Relaxed structures from a DFT study of CHCCHC adsorbed on Ir(111) precovered with 5.8 O per nm²

They can include metastable forms and reference structures, such as a clean host or a free molecule. Learned potentials proposed many of the starting structures, and made any amorphous part.

A slab (C4H2Ir96O6), relaxed in rev-vdW-DF2 with the first 64 atoms held:
108
Lattice="10.9144 0 0 -5.4572 9.4522 0 0 0 27.5" pbc="T T F"
Ir 1.364 0.788 6
Ir 4.093 0.788 6
Ir 6.822 0.788 6
Ir 9.55 0.788 6
Ir 0 3.151 6
Ir 2.729 3.151 6
Ir 5.457 3.151 6
Ir 8.186 3.151 6
Ir -1.364 5.514 6
Ir 1.364 5.514 6
Ir 4.093 5.514 6
Ir 6.822 5.514 6
Ir -2.729 7.877 6
Ir 0 7.877 6
Ir 2.729 7.877 6
Ir 5.457 7.877 6
Ir 0 0 8.228
Ir 2.729 0 8.228
Ir 5.457 0 8.228
Ir 8.186 0 8.228
Ir -1.364 2.363 8.228
Ir 1.364 2.363 8.228
Ir 4.093 2.363 8.228
Ir 6.822 2.363 8.228
Ir -2.729 4.726 8.228
Ir 0 4.726 8.228
Ir 2.729 4.726 8.228
Ir 5.457 4.726 8.228
Ir -4.093 7.089 8.228
Ir -1.364 7.089 8.228
Ir 1.364 7.089 8.228
Ir 4.093 7.089 8.228
Ir 0 1.575 10.456
Ir 2.729 1.575 10.456
Ir 5.457 1.575 10.456
Ir 8.186 1.575 10.456
Ir -1.364 3.938 10.456
Ir 1.364 3.938 10.456
Ir 4.093 3.938 10.456
Ir 6.822 3.938 10.456
Ir -2.729 6.301 10.456
Ir 0 6.301 10.456
Ir 2.729 6.301 10.456
Ir 5.457 6.301 10.456
Ir -4.093 8.665 10.456
Ir -1.364 8.665 10.456
Ir 1.364 8.665 10.456
Ir 4.093 8.665 10.456
Ir 1.364 0.788 12.684
Ir 4.093 0.788 12.684
Ir 6.822 0.788 12.684
Ir 9.55 0.788 12.684
Ir 0 3.151 12.684
Ir 2.729 3.151 12.684
Ir 5.457 3.151 12.684
Ir 8.186 3.151 12.684
Ir -1.364 5.514 12.684
Ir 1.364 5.514 12.684
Ir 4.093 5.514 12.684
Ir 6.822 5.514 12.684
Ir -2.729 7.877 12.684
Ir 0 7.877 12.684
Ir 2.729 7.877 12.684
Ir 5.457 7.877 12.684
Ir 0.008 0.014 14.904
Ir 1.356 2.371 14.913
Ir 4.086 2.353 14.857
Ir 6.821 2.352 14.949
Ir 9.544 2.357 14.865
Ir -2.722 4.725 14.901
Ir -0.02 4.721 14.897
Ir 2.718 4.704 14.908
Ir 5.462 4.713 14.94
Ir -4.084 7.094 14.873
Ir -1.364 7.084 14.925
Ir 1.367 7.092 14.875
Ir 4.1 7.078 14.928
Ir -2.719 9.433 14.923
Ir 0.008 9.446 14.882
Ir 2.742 9.448 14.919
Ir 2.677 1.53 17.099
Ir 5.499 1.573 17.138
Ir -2.664 6.327 17.142
Ir -0.027 6.281 17.086
Ir 2.731 6.283 17.107
Ir 1.364 8.622 17.135
Ir -4.054 8.688 17.147
Ir 8.156 1.512 17.173
Ir 0.041 1.565 17.207
Ir 1.381 3.945 17.165
Ir 4.075 3.932 17.161
Ir 6.792 3.94 17.16
Ir -1.369 3.961 17.203
Ir 5.422 6.258 17.187
Ir 4.036 8.582 17.177
Ir -1.389 8.639 17.281
O 9.547 0.724 18.433
C 3.929 2.366 18.397
O 8.136 3.114 18.441
O 1.38 5.583 18.447
O 6.878 5.556 18.435
O 5.51 7.88 18.43
O 0.037 3.158 18.474
C 4.939 0.26 18.811
C 0.245 8.544 18.83
C 4.8 1.602 19.255
H 0.291 7.815 19.645
H 5.425 2.035 20.041

A slab (C4H2Ir96O6), relaxed in rev-vdW-DF2 with the first 64 atoms held:
108
Lattice="10.9144 0 0 -5.4572 9.4522 0 0 0 27.5" pbc="T T F"
Ir 1.364 0.788 6
Ir 4.093 0.788 6
Ir 6.822 0.788 6
Ir 9.55 0.788 6
Ir 0 3.151 6
Ir 2.729 3.151 6
Ir 5.457 3.151 6
Ir 8.186 3.151 6
Ir -1.364 5.514 6
Ir 1.364 5.514 6
Ir 4.093 5.514 6
Ir 6.822 5.514 6
Ir -2.729 7.877 6
Ir 0 7.877 6
Ir 2.729 7.877 6
Ir 5.457 7.877 6
Ir 0 0 8.228
Ir 2.729 0 8.228
Ir 5.457 0 8.228
Ir 8.186 0 8.228
Ir -1.364 2.363 8.228
Ir 1.364 2.363 8.228
Ir 4.093 2.363 8.228
Ir 6.822 2.363 8.228
Ir -2.729 4.726 8.228
Ir 0 4.726 8.228
Ir 2.729 4.726 8.228
Ir 5.457 4.726 8.228
Ir -4.093 7.089 8.228
Ir -1.364 7.089 8.228
Ir 1.364 7.089 8.228
Ir 4.093 7.089 8.228
Ir 0 1.575 10.456
Ir 2.729 1.575 10.456
Ir 5.457 1.575 10.456
Ir 8.186 1.575 10.456
Ir -1.364 3.938 10.456
Ir 1.364 3.938 10.456
Ir 4.093 3.938 10.456
Ir 6.822 3.938 10.456
Ir -2.729 6.301 10.456
Ir 0 6.301 10.456
Ir 2.729 6.301 10.456
Ir 5.457 6.301 10.456
Ir -4.093 8.665 10.456
Ir -1.364 8.665 10.456
Ir 1.364 8.665 10.456
Ir 4.093 8.665 10.456
Ir 1.364 0.788 12.684
Ir 4.093 0.788 12.684
Ir 6.822 0.788 12.684
Ir 9.55 0.788 12.684
Ir 0 3.151 12.684
Ir 2.729 3.151 12.684
Ir 5.457 3.151 12.684
Ir 8.186 3.151 12.684
Ir -1.364 5.514 12.684
Ir 1.364 5.514 12.684
Ir 4.093 5.514 12.684
Ir 6.822 5.514 12.684
Ir -2.729 7.877 12.684
Ir 0 7.877 12.684
Ir 2.729 7.877 12.684
Ir 5.457 7.877 12.684
Ir 4.077 2.348 14.887
Ir -1.353 2.373 14.915
Ir 1.35 2.376 14.908
Ir 6.822 2.351 14.934
Ir 0 4.726 14.858
Ir 2.737 4.717 14.869
Ir 5.452 4.73 14.904
Ir 8.18 4.729 14.861
Ir -4.073 7.103 14.939
Ir -1.365 7.083 14.934
Ir 1.355 7.087 14.912
Ir 4.101 7.089 14.942
Ir -2.725 9.434 14.931
Ir 0.008 9.445 14.886
Ir 2.735 9.434 14.903
Ir 5.457 9.45 14.87
Ir 2.699 1.594 17.127
Ir 8.198 1.616 17.087
Ir -1.358 3.921 17.132
Ir 6.856 3.916 17.095
Ir 1.371 3.952 17.096
Ir 4.097 3.953 17.143
Ir 0.018 6.281 17.147
Ir 2.747 6.27 17.112
Ir 1.376 8.634 17.14
Ir 5.553 1.604 17.153
Ir -0.002 1.658 17.206
Ir 5.395 6.237 17.177
Ir -2.692 6.347 17.209
Ir 4.025 8.634 17.204
Ir -4.045 8.682 17.216
Ir -1.334 8.684 17.256
C 4.019 2.427 18.394
O 6.814 5.441 18.432
O 5.45 7.84 18.437
O 1.378 0.829 18.499
O 9.474 0.824 18.454
O -1.343 5.442 18.46
O 1.433 5.488 18.459
C 4.967 0.296 18.816
C 0.263 8.577 18.844
C 4.831 1.633 19.277
H 0.29 7.847 19.657
H 5.445 2.048 20.081

A slab (C4H2Ir96O6), relaxed in rev-vdW-DF2 with the first 64 atoms held:
108
Lattice="10.9144 0 0 -5.4572 9.4522 0 0 0 27.5" pbc="T T F"
Ir 1.364 0.788 6
Ir 4.093 0.788 6
Ir 6.822 0.788 6
Ir 9.55 0.788 6
Ir 0 3.151 6
Ir 2.729 3.151 6
Ir 5.457 3.151 6
Ir 8.186 3.151 6
Ir -1.364 5.514 6
Ir 1.364 5.514 6
Ir 4.093 5.514 6
Ir 6.822 5.514 6
Ir -2.729 7.877 6
Ir 0 7.877 6
Ir 2.729 7.877 6
Ir 5.457 7.877 6
Ir 0 0 8.228
Ir 2.729 0 8.228
Ir 5.457 0 8.228
Ir 8.186 0 8.228
Ir -1.364 2.363 8.228
Ir 1.364 2.363 8.228
Ir 4.093 2.363 8.228
Ir 6.822 2.363 8.228
Ir -2.729 4.726 8.228
Ir 0 4.726 8.228
Ir 2.729 4.726 8.228
Ir 5.457 4.726 8.228
Ir -4.093 7.089 8.228
Ir -1.364 7.089 8.228
Ir 1.364 7.089 8.228
Ir 4.093 7.089 8.228
Ir 0 1.575 10.456
Ir 2.729 1.575 10.456
Ir 5.457 1.575 10.456
Ir 8.186 1.575 10.456
Ir -1.364 3.938 10.456
Ir 1.364 3.938 10.456
Ir 4.093 3.938 10.456
Ir 6.822 3.938 10.456
Ir -2.729 6.301 10.456
Ir 0 6.301 10.456
Ir 2.729 6.301 10.456
Ir 5.457 6.301 10.456
Ir -4.093 8.665 10.456
Ir -1.364 8.665 10.456
Ir 1.364 8.665 10.456
Ir 4.093 8.665 10.456
Ir 1.364 0.788 12.684
Ir 4.093 0.788 12.684
Ir 6.822 0.788 12.684
Ir 9.55 0.788 12.684
Ir 0 3.151 12.684
Ir 2.729 3.151 12.684
Ir 5.457 3.151 12.684
Ir 8.186 3.151 12.684
Ir -1.364 5.514 12.684
Ir 1.364 5.514 12.684
Ir 4.093 5.514 12.684
Ir 6.822 5.514 12.684
Ir -2.729 7.877 12.684
Ir 0 7.877 12.684
Ir 2.729 7.877 12.684
Ir 5.457 7.877 12.684
Ir 0.006 0.016 14.903
Ir 6.817 2.348 14.936
Ir -1.372 2.379 14.898
Ir 1.357 2.374 14.91
Ir 4.087 2.354 14.857
Ir -2.724 4.718 14.896
Ir 0.002 4.728 14.861
Ir 2.721 4.705 14.902
Ir 5.445 4.722 14.914
Ir -4.073 7.083 14.911
Ir -1.363 7.08 14.928
Ir 1.354 7.085 14.91
Ir 4.104 7.084 14.926
Ir -2.717 9.433 14.931
Ir 0.006 9.446 14.883
Ir 2.735 9.435 14.899
Ir 2.674 1.54 17.103
Ir 8.163 1.589 17.104
Ir 4.082 3.929 17.15
Ir 6.838 3.89 17.108
Ir 0.009 6.303 17.15
Ir 2.756 6.288 17.104
Ir 1.366 8.638 17.135
Ir -4.054 8.691 17.144
Ir 0.022 1.56 17.175
Ir 5.533 1.603 17.16
Ir -1.397 3.914 17.211
Ir 1.386 3.93 17.177
Ir 5.398 6.246 17.179
Ir -2.7 6.344 17.18
Ir 4.031 8.607 17.176
Ir -1.382 8.702 17.252
O 9.477 0.773 18.423
C 3.926 2.382 18.401
O 6.802 5.444 18.421
O 5.513 7.892 18.428
O 0.028 3.122 18.47
O -1.361 5.54 18.473
O 1.453 5.557 18.452
C 4.953 0.286 18.81
C 0.267 8.58 18.84
C 4.792 1.622 19.266
H 0.297 7.848 19.653
H 5.397 2.056 20.067

A slab (C4H2Ir96O6), relaxed in rev-vdW-DF2 with the first 64 atoms held:
108
Lattice="10.9144 0 0 -5.4572 9.4522 0 0 0 27.5" pbc="T T F"
Ir 1.364 0.788 6
Ir 4.093 0.788 6
Ir 6.822 0.788 6
Ir 9.55 0.788 6
Ir 0 3.151 6
Ir 2.729 3.151 6
Ir 5.457 3.151 6
Ir 8.186 3.151 6
Ir -1.364 5.514 6
Ir 1.364 5.514 6
Ir 4.093 5.514 6
Ir 6.822 5.514 6
Ir -2.729 7.877 6
Ir 0 7.877 6
Ir 2.729 7.877 6
Ir 5.457 7.877 6
Ir 0 0 8.228
Ir 2.729 0 8.228
Ir 5.457 0 8.228
Ir 8.186 0 8.228
Ir -1.364 2.363 8.228
Ir 1.364 2.363 8.228
Ir 4.093 2.363 8.228
Ir 6.822 2.363 8.228
Ir -2.729 4.726 8.228
Ir 0 4.726 8.228
Ir 2.729 4.726 8.228
Ir 5.457 4.726 8.228
Ir -4.093 7.089 8.228
Ir -1.364 7.089 8.228
Ir 1.364 7.089 8.228
Ir 4.093 7.089 8.228
Ir 0 1.575 10.456
Ir 2.729 1.575 10.456
Ir 5.457 1.575 10.456
Ir 8.186 1.575 10.456
Ir -1.364 3.938 10.456
Ir 1.364 3.938 10.456
Ir 4.093 3.938 10.456
Ir 6.822 3.938 10.456
Ir -2.729 6.301 10.456
Ir 0 6.301 10.456
Ir 2.729 6.301 10.456
Ir 5.457 6.301 10.456
Ir -4.093 8.665 10.456
Ir -1.364 8.665 10.456
Ir 1.364 8.665 10.456
Ir 4.093 8.665 10.456
Ir 1.364 0.788 12.684
Ir 4.093 0.788 12.684
Ir 6.822 0.788 12.684
Ir 9.55 0.788 12.684
Ir 0 3.151 12.684
Ir 2.729 3.151 12.684
Ir 5.457 3.151 12.684
Ir 8.186 3.151 12.684
Ir -1.364 5.514 12.684
Ir 1.364 5.514 12.684
Ir 4.093 5.514 12.684
Ir 6.822 5.514 12.684
Ir -2.729 7.877 12.684
Ir 0 7.877 12.684
Ir 2.729 7.877 12.684
Ir 5.457 7.877 12.684
Ir -1.352 2.347 14.896
Ir 4.075 2.348 14.888
Ir 1.351 2.373 14.909
Ir 6.831 2.354 14.943
Ir -2.73 4.738 14.862
Ir -0.02 4.718 14.891
Ir 2.734 4.715 14.874
Ir 5.468 4.718 14.93
Ir -4.087 7.111 14.915
Ir -1.364 7.092 14.927
Ir 1.369 7.092 14.879
Ir 4.094 7.077 14.94
Ir -2.726 9.436 14.921
Ir 0.009 9.444 14.885
Ir 2.739 9.446 14.924
Ir 5.457 9.447 14.869
Ir 2.703 1.586 17.129
Ir 5.516 1.575 17.137
Ir -1.347 3.94 17.126
Ir 1.331 3.958 17.091
Ir -0.031 6.238 17.088
Ir -2.666 6.332 17.141
Ir 2.715 6.257 17.125
Ir 1.371 8.614 17.138
Ir 8.176 1.533 17.153
Ir 0.035 1.613 17.197
Ir 4.085 3.95 17.155
Ir 6.833 3.948 17.156
Ir 5.405 6.242 17.189
Ir 4.025 8.588 17.197
Ir -4.042 8.676 17.213
Ir -1.329 8.615 17.276
O 9.537 0.759 18.436
C 4.023 2.414 18.398
O 8.228 3.158 18.433
O 6.885 5.548 18.434
O 5.446 7.83 18.439
O 1.412 0.812 18.513
O 1.353 5.507 18.462
C 4.958 0.27 18.818
C 0.245 8.543 18.837
C 4.843 1.612 19.269
H 0.284 7.812 19.649
H 5.475 2.024 20.062
